Relaxed point defects in Cs3LiSi4 (Pnma)

Each is one defect in a periodic cell, named by the atoms that it adds and removes. Nearby atoms may have rearranged, and its site needn't be the most stable one. Unless it was free, the lattice is the bulk crystal's, which may come from another functional.

One Si vacancy (Cs24Li8Si31, charge -2), relaxed in r2SCAN:
63
Lattice="8.1254 -10.084 0 -8.1254 -10.084 0 0 0 -13.4001" pbc="T T T"
Li 0.067 -15.113 -13.36
Li 0.068 -10.056 -13.357
Si -2.115 -13.769 -12.806
Si -2.109 -11.403 -12.767
Si 6.01 -11.396 -12.772
Si -2.117 -3.673 -12.773
Si -0.037 -12.595 -12.389
Si -0.037 -2.494 -12.367
Si 1.097 -17.563 -12.213
Si 1.1 -7.622 -12.209
Cs 5.243 -7.595 -12.135
Cs -2.87 -7.498 -12.115
Cs -5.213 -10.546 -10.752
Cs 2.886 -4.536 -10.756
Cs 2.917 -14.58 -10.48
Cs 2.944 -10.584 -10.457
Cs -1.153 -14.521 -9.273
Cs 6.903 -10.627 -9.276
Cs -1.236 -4.465 -9.261
Cs -1.028 -10.643 -9.222
Cs 1.046 -17.727 -8.036
Si -3.022 -7.639 -7.993
Cs 1.071 -7.46 -8.038
Si 5.101 -7.419 -8.014
Si -4.166 -12.592 -7.719
Si 4.223 -12.616 -7.601
Si -6.24 -11.416 -7.324
Si 1.888 -3.691 -7.315
Si 1.868 -12.389 -7.22
Li -4.105 -10.097 -6.707
Li 4.031 -5.025 -6.712
Li 3.873 -10.324 -6.56
Li 3.99 -14.91 -6.525
Si 6.114 -8.727 -6.258
Si -1.972 -6.413 -6.196
Si -1.979 -16.422 -6.099
Si -2 -8.79 -6.108
Si 4.05 -7.587 -5.827
Si -4.066 -7.521 -5.796
Si -5.152 -12.59 -5.499
Cs -1.301 -12.598 -5.388
Cs -1.129 -2.491 -5.392
Si 3.363 -12.609 -5.279
Cs 1.175 -15.381 -4.175
Cs 1.167 -9.829 -4.18
Cs -6.973 -9.411 -4.139
Cs 1.179 -5.695 -4.127
Cs 5.189 -9.712 -2.853
Cs -2.943 -5.345 -2.819
Cs -2.85 -15.779 -2.607
Cs -2.835 -9.38 -2.604
Cs -5.186 -12.576 -1.338
Cs 2.938 -12.571 -1.269
Si -1.031 -12.565 -1.214
Si -1.017 -2.49 -1.19
Si 0.103 -17.615 -1.037
Si 0.092 -7.536 -1.026
Si 2.196 -16.444 -0.674
Si 2.186 -8.713 -0.699
Si -5.965 -8.723 -0.596
Si 2.152 -6.351 -0.578
Li -0.001 -20.154 -0.056
Li -0.007 -4.996 -0.063

One Si vacancy (Cs24Li8Si31, charge -1, atomic moments summing to 0.3 μB), relaxed in r2SCAN:
63
Lattice="8.1254 -10.084 0 -8.1254 -10.084 0 0 0 -13.4001" pbc="T T T"
Li 0.054 -15.114 -13.378
Li 0.059 -10.054 -13.377
Si -2.11 -13.766 -12.805
Si -2.106 -11.401 -12.782
Si 6.003 -11.395 -12.771
Si -2.122 -3.673 -12.765
Si -0.033 -12.589 -12.399
Si -0.046 -2.492 -12.357
Si 1.081 -17.567 -12.212
Si 1.087 -7.609 -12.214
Cs 5.241 -7.58 -12.13
Cs -2.867 -7.514 -12.116
Cs -5.221 -10.565 -10.784
Cs 2.884 -4.516 -10.786
Cs 2.901 -14.576 -10.605
Cs 2.898 -10.591 -10.567
Cs -1.139 -14.525 -9.295
Cs -1.075 -10.647 -9.253
Cs 6.884 -10.649 -9.298
Cs -1.231 -4.468 -9.281
Cs 1.095 -17.729 -8.055
Cs 1.114 -7.488 -8.051
Si -3.028 -7.616 -7.979
Si 5.107 -7.458 -8.003
Si -4.172 -12.594 -7.728
Si 4.093 -12.622 -7.607
Si -6.248 -11.421 -7.339
Si 1.885 -3.695 -7.325
Si 1.808 -12.34 -7.207
Li 4.038 -5.041 -6.755
Li -4.109 -10.076 -6.744
Li 3.931 -10.279 -6.485
Li 4.055 -14.943 -6.435
Si 6.142 -8.728 -6.225
Si -1.947 -6.418 -6.175
Si -1.955 -16.44 -6.111
Si -1.986 -8.779 -6.111
Si 4.082 -7.577 -5.799
Si -4.043 -7.524 -5.767
Si -5.17 -12.589 -5.508
Cs -1.372 -12.587 -5.326
Si 3.386 -12.607 -5.279
Cs -1.11 -2.499 -5.35
Cs 1.175 -15.359 -4.158
Cs 1.178 -9.83 -4.166
Cs -6.953 -9.405 -4.126
Cs 1.194 -5.7 -4.122
Cs 5.227 -9.669 -2.783
Cs -2.909 -5.395 -2.755
Cs -2.853 -15.749 -2.599
Cs -2.844 -9.405 -2.591
Cs -5.201 -12.579 -1.333
Cs 2.949 -12.569 -1.293
Si -1.03 -12.572 -1.222
Si -1.024 -2.494 -1.182
Si 0.097 -17.617 -1.038
Si 0.09 -7.536 -1.034
Si 2.187 -16.446 -0.671
Si 2.182 -8.711 -0.694
Si -5.97 -8.723 -0.592
Si 2.15 -6.35 -0.585
Li -0.006 -4.995 -0.058
Li -0.002 -20.155 -0.045

One interstitial Cs atom (Cs25Li8Si32, charge +1), relaxed in r2SCAN:
65
Lattice="8.1254 -10.084 0 -8.1254 -10.084 0 0 0 -13.4001" pbc="T T T"
Li 0.02 -15.123 -13.398
Si -2.128 -13.787 -12.812
Si -2.132 -11.43 -12.808
Si 5.99 -11.426 -12.685
Si -2.135 -3.697 -12.679
Si -0.06 -12.606 -12.381
Si -0.037 -2.519 -12.377
Cs -3.089 -7.676 -12.323
Cs 5.025 -7.437 -12.336
Si 1.169 -17.531 -12.238
Si 1.15 -7.656 -12.24
Cs -5.179 -10.621 -10.778
Cs 2.944 -4.497 -10.783
Cs 2.868 -14.609 -10.712
Cs 2.87 -10.586 -10.712
Cs 7.296 -9.263 -10.006
Cs -0.83 -5.831 -9.965
Cs -1.193 -14.572 -9.303
Cs -1.197 -10.645 -9.303
Cs -1.167 -2.487 -8.985
Si -3.11 -7.631 -7.918
Si 5.008 -7.51 -7.926
Cs 1.301 -17.445 -7.784
Cs 1.294 -7.782 -7.787
Si -4.144 -12.609 -7.713
Si 3.828 -12.614 -7.67
Si -6.216 -11.423 -7.334
Si 1.906 -3.707 -7.338
Si 1.805 -13.792 -7.181
Si 1.803 -11.435 -7.187
Li 4.076 -15.06 -6.705
Li 4.073 -10.167 -6.701
Li -4.057 -10.072 -6.714
Li 4.063 -5.064 -6.719
Si 6.221 -8.802 -6.264
Si -1.903 -6.337 -6.255
Si -1.905 -16.524 -6.109
Si -1.902 -8.699 -6.099
Si 4.176 -7.633 -5.663
Si -3.947 -7.507 -5.657
Si -5.153 -12.611 -5.497
Cs -1.252 -12.609 -5.355
Si 2.963 -12.609 -5.405
Cs -1.17 -2.527 -5.263
Cs 1.181 -5.666 -4.15
Cs -6.944 -9.469 -4.141
Cs 1.09 -15.578 -4.048
Cs 1.094 -9.645 -4.043
Cs -2.9 -15.623 -2.66
Cs 5.225 -9.612 -2.709
Cs -2.897 -5.514 -2.71
Cs -2.904 -9.585 -2.649
Cs -5.223 -12.608 -1.328
Cs 2.907 -12.608 -1.258
Si -1.019 -12.604 -1.219
Si -1.123 -2.524 -1.15
Si 0.006 -17.663 -0.974
Si 0.003 -7.551 -0.987
Si 2.12 -16.492 -0.777
Si 2.112 -8.721 -0.761
Si 2.071 -6.354 -0.655
Si -6.05 -8.774 -0.639
Li -0.038 -4.954 -0.177
Li -0.037 -0.101 -0.195
Li 0.012 -10.092 0

One interstitial Si atom (Cs24Li8Si33, charge +2), loosely relaxed in r2SCAN:
65
Lattice="8.1254 -10.084 0 -8.1254 -10.084 0 0 0 -13.4001" pbc="T T T"
Li -0.1 -15.034 -13.395
Li -0.007 -20.11 -13.345
Si -1.971 -11.039 -13.139
Si 6.043 -11.481 -12.813
Si -2.08 -3.75 -12.751
Si 0.094 -12.24 -12.616
Si -2.044 -13.272 -12.434
Si -0.003 -2.541 -12.386
Si -0.029 -9.489 -12.203
Si 1.182 -7.295 -12.157
Si 0.956 -17.541 -12.143
Cs 5.262 -7.58 -11.999
Cs -3.072 -7.391 -11.978
Cs -5.178 -10.522 -10.768
Cs 2.835 -14.479 -10.725
Cs 2.888 -4.444 -10.645
Cs 3.079 -10.536 -10.542
Cs 6.995 -10.612 -9.285
Cs -1.111 -14.694 -9.213
Cs -1.213 -4.451 -9.242
Cs -1.305 -10.837 -9.129
Cs 1.065 -7.609 -8.094
Cs 1.17 -17.66 -7.98
Si 5.058 -7.592 -7.922
Si -3.039 -7.546 -7.941
Si -4.154 -12.618 -7.681
Si 3.975 -12.589 -7.639
Si -6.214 -11.402 -7.318
Si 1.902 -13.768 -7.241
Si 1.9 -11.412 -7.249
Si 1.884 -3.67 -7.231
Li 4.038 -15.114 -6.679
Li -4.099 -10.073 -6.7
Li 4.043 -10.074 -6.685
Li 4.024 -5.044 -6.714
Si -1.96 -16.469 -6.128
Si -1.956 -8.734 -6.123
Si 6.152 -8.737 -6.076
Si -1.953 -6.376 -6.109
Si -4.03 -7.552 -5.728
Si 4.084 -7.536 -5.698
Si -5.121 -12.534 -5.457
Cs -1.164 -12.571 -5.37
Si 2.989 -12.583 -5.421
Cs -1.223 -2.47 -5.381
Cs 1.244 -9.346 -4.243
Cs 1.073 -5.436 -4.172
Cs 1.145 -15.653 -4.088
Cs -7.055 -9.511 -4.103
Cs -3.177 -9.583 -2.852
Cs -2.943 -15.616 -2.735
Cs 5.189 -9.559 -2.596
Cs -2.897 -5.667 -2.637
Cs 3.104 -12.739 -1.364
Si -1.125 -12.7 -1.28
Cs -5.273 -12.507 -1.323
Li 0.082 -10.517 -1.178
Si -0.999 -2.618 -1.217
Si -0.032 -17.551 -0.977
Si 2.051 -6.697 -0.859
Si -0.096 -7.857 -0.822
Si 2.038 -16.352 -0.571
Si -6.067 -8.619 -0.576
Si 1.995 -9.026 -0.333
Li 0.04 -4.996 -0.044

One interstitial Si atom (Cs24Li8Si33, charge -2), relaxed in r2SCAN:
65
Lattice="8.1254 -10.084 0 -8.1254 -10.084 0 0 0 -13.4001" pbc="T T T"
Li -0.014 -20.053 -13.327
Si -2.064 -11.317 -12.949
Li 0.082 -9.694 -12.87
Si 5.963 -11.317 -12.835
Si -2.152 -3.591 -12.773
Si -2.186 -13.678 -12.748
Si 1.072 -7.346 -12.651
Si -0.057 -12.531 -12.477
Si -0.08 -2.417 -12.422
Si 1.006 -17.59 -12.16
Cs 5.017 -7.498 -12.178
Cs -2.792 -7.448 -12.116
Cs -5.145 -10.649 -10.85
Cs 2.864 -14.484 -10.816
Cs 2.857 -10.422 -10.68
Cs 2.619 -4.696 -10.724
Si 0.487 -7.822 -10.576
Cs -1.175 -14.658 -9.374
Cs 6.871 -10.846 -9.33
Cs -1.24 -10.671 -9.291
Cs -1.166 -4.794 -9.273
Cs 1.133 -17.773 -8.105
Si 5.182 -7.681 -7.934
Si -3.211 -7.671 -7.802
Si -4.167 -12.756 -7.736
Si 3.987 -12.724 -7.688
Si -6.243 -11.576 -7.39
Cs 1.107 -7.769 -7.402
Si 1.914 -13.899 -7.278
Si 1.928 -11.545 -7.229
Si 1.908 -3.846 -7.243
Li 4.104 -5.221 -6.816
Li -4.189 -10.212 -6.673
Li 4.103 -10.209 -6.66
Li -4.117 -5.196 -6.703
Si -1.832 -16.588 -6.114
Si 6.303 -8.865 -6.14
Si -2.124 -8.899 -6.032
Si -2.079 -6.555 -5.959
Si 4.247 -7.696 -5.692
Si -4.171 -7.696 -5.561
Si 3.041 -12.767 -5.45
Si -5.135 -12.656 -5.507
Cs -1.248 -12.736 -5.436
Cs -1.141 -2.681 -5.387
Cs 1.312 -5.773 -4.215
Cs 1.169 -15.738 -4.05
Cs 0.973 -9.834 -4.085
Cs -6.972 -9.696 -4.019
Cs -2.865 -15.624 -2.69
Cs 5.303 -9.514 -2.664
Cs -2.985 -5.417 -2.625
Cs -2.825 -9.388 -2.539
Si 0.033 -7.347 -1.397
Si -1.084 -12.675 -1.279
Cs -5.205 -12.543 -1.342
Cs 2.864 -12.434 -1.288
Si -1.08 -2.433 -1.233
Si 2.125 -8.539 -1.072
Si 0.034 -17.584 -0.991
Si 2.153 -6.119 -0.911
Si 2.093 -16.388 -0.562
Si -6.005 -8.658 -0.591
Li -0.039 -4.91 -0.189
Li -0.072 -15.055 -0.03

One interstitial Si atom (Cs24Li8Si33, charge +1, atomic moments summing to 0.3 μB), loosely relaxed in r2SCAN:
65
Lattice="8.1254 -10.084 0 -8.1254 -10.084 0 0 0 -13.4001" pbc="T T T"
Li -0.021 -20.113 -13.365
Li -0.092 -15.016 -13.394
Si -2.029 -11.038 -13.114
Si 6.037 -11.476 -12.805
Si -2.06 -3.748 -12.765
Si 0.085 -12.257 -12.599
Si -2.067 -13.332 -12.515
Si 0.003 -2.534 -12.397
Si -0.039 -9.524 -12.15
Si 1.262 -7.271 -12.162
Si 0.954 -17.554 -12.145
Cs 5.197 -7.585 -12.045
Cs -3.001 -7.437 -11.983
Cs 2.862 -14.499 -10.754
Cs -5.174 -10.531 -10.804
Cs 2.901 -4.433 -10.671
Cs 3.002 -10.574 -10.6
Cs -1.111 -14.706 -9.269
Cs 6.964 -10.601 -9.306
Cs -1.198 -4.464 -9.267
Cs -1.312 -10.859 -9.142
Cs 1.072 -7.632 -8.128
Cs 1.165 -17.66 -7.979
Si 5.068 -7.582 -7.917
Si -3.037 -7.544 -7.932
Si -4.158 -12.611 -7.688
Si 3.969 -12.584 -7.649
Si 1.897 -13.765 -7.257
Si -6.22 -11.397 -7.336
Si 1.895 -11.408 -7.247
Si 1.883 -3.666 -7.238
Li 4.035 -15.107 -6.674
Li -4.099 -10.063 -6.71
Li 4.037 -10.066 -6.688
Li 4.027 -5.036 -6.719
Si -1.957 -16.459 -6.119
Si -1.954 -8.729 -6.112
Si 6.149 -8.73 -6.066
Si -1.952 -6.37 -6.104
Si -4.028 -7.549 -5.717
Si 4.084 -7.525 -5.698
Si -5.13 -12.52 -5.467
Cs -1.164 -12.565 -5.365
Si 2.985 -12.589 -5.429
Cs -1.23 -2.469 -5.374
Cs 1.247 -9.333 -4.187
Cs 1.081 -5.424 -4.167
Cs 1.151 -15.639 -4.068
Cs -7.06 -9.52 -4.085
Cs -3.179 -9.6 -2.832
Cs -2.931 -15.594 -2.696
Cs 5.151 -9.507 -2.551
Cs -2.86 -5.695 -2.591
Cs 3.085 -12.729 -1.353
Si -1.139 -12.681 -1.289
Cs -5.232 -12.518 -1.279
Si -0.997 -2.586 -1.223
Li 0.055 -10.485 -1.12
Si -0.032 -17.546 -0.975
Si 2.08 -6.714 -0.949
Si -0.098 -7.811 -0.738
Si 2.044 -16.362 -0.562
Si -6.074 -8.63 -0.583
Si 2.016 -9.02 -0.275
Li 0.081 -5.044 -0.054

One interstitial Si atom (Cs24Li8Si33, charge -1, atomic moments summing to 0.3 μB), relaxed in r2SCAN:
65
Lattice="8.1254 -10.084 0 -8.1254 -10.084 0 0 0 -13.4001" pbc="T T T"
Li -0.008 -20.063 -13.33
Si -2.072 -11.3 -12.942
Li 0.056 -9.679 -12.855
Si 5.962 -11.331 -12.826
Si -2.155 -3.607 -12.76
Si -2.18 -13.66 -12.742
Si 1.181 -7.341 -12.626
Si -0.056 -12.505 -12.467
Si -0.081 -2.426 -12.414
Si 1.015 -17.594 -12.165
Cs 5.14 -7.476 -12.173
Cs -2.909 -7.446 -12.125
Cs 2.832 -14.473 -10.806
Cs -5.16 -10.626 -10.835
Cs 2.871 -10.406 -10.655
Cs 2.659 -4.618 -10.725
Si 0.346 -7.857 -10.633
Cs -1.159 -14.704 -9.372
Cs -1.274 -10.774 -9.273
Cs 6.885 -10.82 -9.324
Cs -1.182 -4.739 -9.262
Cs 1.142 -17.774 -8.083
Si 5.135 -7.687 -7.932
Si -3.167 -7.678 -7.82
Si -4.17 -12.765 -7.733
Si 3.984 -12.733 -7.699
Si -6.245 -11.583 -7.389
Cs 1.093 -7.754 -7.414
Si 1.914 -13.909 -7.272
Si 1.925 -11.555 -7.25
Si 1.904 -3.852 -7.244
Li 4.098 -5.228 -6.821
Li -4.18 -10.228 -6.66
Li -4.107 -5.198 -6.708
Li 4.087 -10.224 -6.648
Si 6.276 -8.873 -6.154
Si -1.855 -16.598 -6.123
Si -2.097 -8.906 -6.041
Si -2.059 -6.557 -5.966
Si 4.226 -7.702 -5.679
Si -4.147 -7.705 -5.59
Si 3.045 -12.758 -5.459
Si -5.138 -12.665 -5.506
Cs -1.249 -12.759 -5.441
Cs -1.148 -2.662 -5.393
Cs 1.28 -5.73 -4.208
Cs 1.168 -15.749 -4.063
Cs 0.981 -9.881 -4.079
Cs -6.98 -9.69 -4.041
Cs -2.847 -15.597 -2.704
Cs 5.316 -9.522 -2.672
Cs -2.843 -9.402 -2.56
Cs -3.001 -5.414 -2.647
Si -1.077 -12.649 -1.272
Cs -5.2 -12.506 -1.345
Cs 2.869 -12.473 -1.287
Si 0.082 -7.372 -1.344
Si -1.089 -2.45 -1.226
Si 0.038 -17.579 -0.995
Si 2.145 -8.543 -1.043
Si 2.182 -6.101 -0.893
Si 2.093 -16.384 -0.566
Si -6.005 -8.658 -0.606
Li -0.036 -4.884 -0.199
Li -0.063 -15.024 -0.047

Cs in place of one Si atom (Cs25Li8Si31, charge +1, atomic moments summing to 0.5 μB), relaxed in r2SCAN:
64
Lattice="8.1254 -10.084 0 -8.1254 -10.084 0 0 0 -13.4001" pbc="T T T"
Si -2.107 -13.836 -12.765
Si -2.1 -11.475 -12.779
Si 6.086 -11.239 -12.761
Si -2.133 -3.519 -12.659
Si -0.029 -12.642 -12.378
Si -0.005 -2.412 -12.367
Cs 4.904 -7.494 -12.313
Si 1.021 -7.541 -12.229
Cs -2.863 -7.56 -12.088
Cs 0.24 -18.102 -11.143
Cs -5.093 -10.772 -10.807
Cs 2.914 -10.553 -10.779
Cs 2.856 -4.569 -10.758
Cs 2.916 -14.489 -10.748
Cs -1.121 -10.516 -9.339
Cs -1.129 -4.678 -9.334
Cs -1.231 -14.406 -9.207
Cs 6.847 -10.959 -9.119
Cs 1.204 -7.579 -8.02
Si 5.243 -7.586 -8.02
Si -3.037 -7.562 -7.874
Si 4.002 -12.666 -7.693
Si -4.104 -12.578 -7.713
Cs 1.207 -17.592 -7.55
Si 1.934 -11.468 -7.341
Si -6.158 -11.38 -7.297
Si 1.927 -3.655 -7.348
Si 1.933 -13.826 -7.244
Li -4.068 -15.08 -6.684
Li -4.005 -10.054 -6.717
Li 4.059 -10.128 -6.69
Li -4.022 -5.056 -6.671
Si -1.922 -16.473 -6.132
Si 6.205 -8.753 -6.121
Si -1.873 -8.737 -6.091
Si -1.878 -6.379 -6.093
Si 4.125 -7.569 -5.84
Si -3.925 -7.56 -5.611
Si -5.093 -12.611 -5.497
Si 3.026 -12.583 -5.472
Cs -1.145 -12.583 -5.373
Cs -1.144 -2.534 -5.341
Cs 1.191 -9.551 -4.124
Cs -6.899 -9.55 -4.113
Cs 1.192 -5.589 -4.133
Cs 1.212 -15.598 -3.983
Cs -2.891 -15.649 -2.697
Cs 5.238 -9.525 -2.688
Cs -2.861 -9.587 -2.618
Cs -2.914 -5.544 -2.571
Cs -5.174 -12.609 -1.322
Cs 2.949 -12.568 -1.273
Si -1.027 -12.653 -1.203
Si -1.069 -2.468 -1.167
Si 0.118 -17.65 -1.143
Si -0.023 -7.529 -1.026
Si -5.968 -8.741 -0.677
Si 2.058 -8.698 -0.695
Si 2.039 -6.335 -0.674
Si 2.111 -16.504 -0.456
Li 0.077 -0.173 -0.459
Li 0.014 -15.01 -0.248
Li -0.001 -10.098 -0.013
Li -0.049 -4.948 -0.008

Cs in place of one Si atom (Cs25Li8Si31, charge +3), relaxed in r2SCAN:
64
Lattice="8.1254 -10.084 0 -8.1254 -10.084 0 0 0 -13.4001" pbc="T T T"
Li 0.016 -14.989 -13.226
Li 0.018 -0.13 -13.226
Si -2.174 -13.831 -12.781
Si -2.164 -11.478 -12.847
Si 5.952 -11.37 -12.782
Si -2.164 -3.639 -12.848
Si 0.644 -17.643 -12.571
Si -0.123 -12.608 -12.272
Si -0.123 -2.51 -12.273
Si 1.166 -7.56 -12.215
Cs -2.572 -7.56 -12.018
Cs 4.963 -7.56 -11.867
Cs 2.828 -10.72 -10.776
Cs 2.827 -4.399 -10.776
Cs 3.002 -14.766 -10.641
Cs -5.124 -10.44 -10.639
Cs -1.073 -10.609 -9.277
Cs -1.072 -4.516 -9.278
Cs -1.193 -14.642 -9.249
Cs 6.933 -10.567 -9.248
Cs 1.314 -7.563 -7.954
Si -3.056 -7.563 -7.945
Cs 1.143 -17.647 -7.816
Si -4.025 -12.646 -7.72
Si 4.099 -12.564 -7.72
Si 5.294 -7.563 -7.609
Si 1.991 -13.705 -7.373
Si -6.134 -11.506 -7.373
Si 2.054 -11.347 -7.269
Si 2.054 -3.779 -7.27
Li -3.929 -15.201 -6.692
Li -4.006 -10.096 -6.747
Li 4.196 -10.009 -6.693
Li -4.006 -5.03 -6.747
Si -1.899 -8.738 -6.155
Si -1.899 -6.388 -6.154
Si -1.773 -16.459 -5.79
Si 6.353 -8.751 -5.791
Si -3.958 -7.562 -5.678
Si -5.022 -12.581 -5.511
Si 3.103 -12.632 -5.511
Cs -1.009 -12.522 -5.479
Cs -1.008 -2.605 -5.479
Si 4.284 -7.563 -5.385
Cs 1.413 -15.49 -4.113
Cs -6.712 -9.721 -4.114
Cs 1.136 -9.499 -4.112
Cs 1.139 -5.63 -4.113
Cs -3.4 -14.652 -3.024
Cs 4.722 -10.56 -3.028
Cs -2.78 -9.58 -2.668
Cs -2.78 -5.536 -2.669
Cs -1.63 -17.651 -2.211
Si -0.928 -12.696 -1.161
Si -0.927 -2.421 -1.162
Cs 2.772 -12.783 -1.044
Cs -5.352 -12.421 -1.048
Si 0.139 -7.559 -1.025
Si 2.216 -8.745 -0.663
Si 2.215 -6.372 -0.661
Si 2.099 -16.499 -0.571
Si -6.026 -8.702 -0.571
Li 0.059 -10.109 -0.032
Li 0.058 -5.008 -0.035

Cs in place of one Si atom (Cs25Li8Si31, charge -1), relaxed in r2SCAN:
64
Lattice="8.1254 -10.084 0 -8.1254 -10.084 0 0 0 -13.4001" pbc="T T T"
Li 8.116 -10.082 -13.382
Li 0.014 -15.166 -13.292
Si -2.161 -13.789 -12.916
Si -2.137 -11.431 -12.783
Si 5.969 -11.437 -12.838
Si -2.124 -3.711 -12.809
Si -0.076 -12.633 -12.443
Si -0.074 -2.508 -12.38
Si 1.062 -7.609 -12.224
Si 1.078 -17.682 -12.116
Cs 5.194 -7.617 -12.127
Cs -2.864 -7.557 -12.042
Cs 2.967 -14.464 -10.781
Cs -5.214 -10.665 -10.819
Cs 2.779 -4.535 -10.802
Cs 2.849 -10.583 -10.611
Cs -1.425 -14.426 -9.482
Cs 6.738 -10.707 -9.344
Cs -1.07 -10.51 -9.266
Cs -1.255 -4.481 -9.225
Cs 1.034 -18.279 -8.262
Cs 1.243 -7.552 -7.976
Si -3.115 -7.546 -7.95
Si 5.26 -7.458 -7.967
Si -4.167 -12.611 -7.741
Si 4.098 -12.535 -7.646
Si -6.299 -11.546 -7.379
Cs 1.543 -14.913 -7.321
Si 1.92 -11.544 -7.278
Si 1.953 -3.808 -7.297
Li -3.969 -15.096 -6.687
Li -4.197 -10.142 -6.693
Li 4.047 -10.143 -6.61
Li -3.752 -4.677 -6.288
Si 6.286 -8.679 -6.155
Si -1.76 -16.375 -6.138
Si -2.133 -8.799 -6.103
Si -1.934 -6.462 -6.13
Si 4.252 -7.478 -5.763
Si -4.122 -7.439 -5.747
Si -5.15 -12.611 -5.518
Si 3.183 -12.461 -5.365
Cs -1.145 -2.409 -5.385
Cs -1.303 -12.513 -5.315
Cs 1.16 -9.637 -4.216
Cs -6.929 -9.481 -4.097
Cs 1.185 -5.628 -4.111
Cs 1.092 -15.52 -3.759
Cs 5.195 -9.682 -2.779
Cs -2.933 -5.453 -2.668
Cs -2.871 -15.783 -2.621
Cs -2.861 -9.42 -2.595
Cs -5.223 -12.591 -1.376
Cs 2.889 -12.549 -1.373
Si -1.065 -12.548 -1.269
Si -1.016 -2.532 -1.222
Si 0.058 -7.548 -1.039
Si 0.09 -17.632 -0.939
Si 2.139 -8.736 -0.692
Si -5.969 -8.739 -0.574
Si 2.13 -6.375 -0.612
Si 2.174 -16.464 -0.495
Li -0.011 -5.022 -0.066
Li 0.016 -10.089 -0.029

Cs in place of one Si atom (Cs25Li8Si31, charge +2, atomic moments summing to 0.3 μB), loosely relaxed in r2SCAN:
64
Lattice="8.1254 -10.084 0 -8.1254 -10.084 0 0 0 -13.4001" pbc="T T T"
Li 0.003 -15.061 -13.172
Li 0.009 -0.06 -13.179
Si -2.156 -11.465 -12.85
Si -2.157 -3.65 -12.852
Si -2.174 -13.822 -12.796
Si 5.954 -11.377 -12.799
Si 0.66 -17.639 -12.405
Si -0.121 -12.617 -12.292
Si -0.119 -2.501 -12.295
Si 1.163 -7.561 -12.202
Cs -2.599 -7.561 -12.011
Cs 4.999 -7.558 -11.841
Cs 2.835 -10.775 -10.793
Cs 2.833 -4.341 -10.795
Cs 2.951 -14.858 -10.69
Cs -5.178 -10.332 -10.699
Cs -1.165 -14.677 -9.282
Cs -1.098 -10.633 -9.292
Cs 6.959 -10.533 -9.281
Cs -1.096 -4.493 -9.294
Cs 1.302 -7.563 -7.971
Si -3.026 -7.562 -7.944
Cs 1.141 -17.645 -7.845
Si -4.021 -12.665 -7.732
Si 4.103 -12.547 -7.729
Si 5.291 -7.562 -7.609
Si 2.003 -13.697 -7.385
Si -6.121 -11.515 -7.39
Si 2.053 -11.338 -7.276
Si 2.055 -3.79 -7.279
Li -4 -10.103 -6.753
Li -4 -5.024 -6.752
Li -3.926 -15.206 -6.7
Li 4.198 -10.003 -6.701
Si -1.893 -8.739 -6.141
Si -1.892 -6.386 -6.141
Si -1.781 -16.461 -5.784
Si 6.344 -8.75 -5.786
Si -3.957 -7.562 -5.694
Si -5.023 -12.592 -5.521
Si 3.101 -12.619 -5.518
Cs -1.01 -12.537 -5.474
Cs -1.008 -2.591 -5.476
Si 4.275 -7.563 -5.387
Cs 1.412 -15.505 -4.124
Cs -6.716 -9.709 -4.135
Cs 1.122 -9.506 -4.099
Cs 1.126 -5.623 -4.1
Cs -3.386 -14.749 -2.996
Cs 4.729 -10.473 -2.995
Cs -2.819 -9.557 -2.63
Cs -2.817 -5.563 -2.632
Cs -1.464 -17.653 -2.131
Si -0.939 -12.693 -1.174
Si -0.938 -2.425 -1.176
Cs 2.762 -12.831 -1.065
Cs -5.371 -12.363 -1.063
Si 0.136 -7.559 -1.007
Si 2.096 -16.537 -0.592
Si -6.033 -8.676 -0.62
Si 2.217 -8.744 -0.648
Si 2.216 -6.374 -0.646
Li 0.059 -10.11 -0.027
Li 0.058 -5.006 -0.03

Li in place of one Si atom (Cs24Li9Si31, charge +3), relaxed in r2SCAN:
64
Lattice="8.1254 -10.084 0 -8.1254 -10.084 0 0 0 -13.4001" pbc="T T T"
Li 0.065 -9.968 -13.331
Si 6.133 -10.991 -12.96
Si -2.02 -11.412 -12.812
Si -2.083 -13.757 -12.746
Si 0.086 -2.106 -12.521
Si 0.03 -12.588 -12.368
Si -2.063 -3.208 -12.44
Li 0.029 -19.553 -12.348
Si 1.029 -7.411 -12.179
Cs 4.969 -7.303 -12.12
Cs -2.704 -7.509 -11.945
Cs 2.785 -4.329 -10.767
Cs 2.974 -10.45 -10.716
Cs 2.914 -14.461 -10.622
Cs -4.923 -10.507 -10.644
Cs -1.063 -10.62 -9.262
Cs -1.208 -14.531 -9.231
Cs 6.838 -10.857 -9.162
Cs -1.087 -4.648 -9.203
Cs 1.221 -7.585 -7.988
Si 5.196 -7.58 -7.965
Cs 1.144 -17.627 -7.894
Si -3.072 -7.59 -7.88
Si -4.097 -12.634 -7.718
Si 4.017 -12.683 -7.624
Si -6.179 -11.465 -7.36
Si 1.94 -11.48 -7.274
Si 1.959 -3.734 -7.28
Si 1.931 -13.828 -7.194
Li -4.022 -15.167 -6.742
Li -4.036 -10.12 -6.713
Li 4.063 -10.124 -6.666
Li -4.051 -5.109 -6.664
Si -1.889 -16.515 -6.08
Si -1.929 -8.785 -6.099
Si 6.218 -8.79 -6.129
Si -1.909 -6.434 -6.076
Si 4.146 -7.596 -5.773
Si -3.983 -7.601 -5.625
Si -5.072 -12.597 -5.499
Cs -1.179 -12.586 -5.393
Si 3.056 -12.59 -5.411
Cs -1.139 -2.554 -5.354
Cs -6.845 -9.527 -4.351
Cs 1.129 -9.538 -4.115
Cs 1.211 -5.6 -4.128
Cs 1.148 -15.532 -4.016
Cs 5.056 -9.448 -2.784
Cs -2.966 -15.573 -2.719
Cs -2.759 -9.604 -2.641
Cs -2.922 -5.524 -2.636
Cs -5.065 -12.642 -1.335
Cs 2.945 -12.368 -1.259
Si -0.942 -12.658 -1.207
Si -1.174 -2.519 -1.184
Li 0.028 -0.376 -1.217
Si 0.066 -17.747 -1.075
Si -0.009 -7.402 -0.987
Si -6.056 -8.889 -0.711
Si 2.084 -8.552 -0.655
Si 2.054 -6.197 -0.61
Li -0.02 -14.976 -0.141
Si 1.899 -16.807 -0.001
Li -0.056 -4.825 -0.002
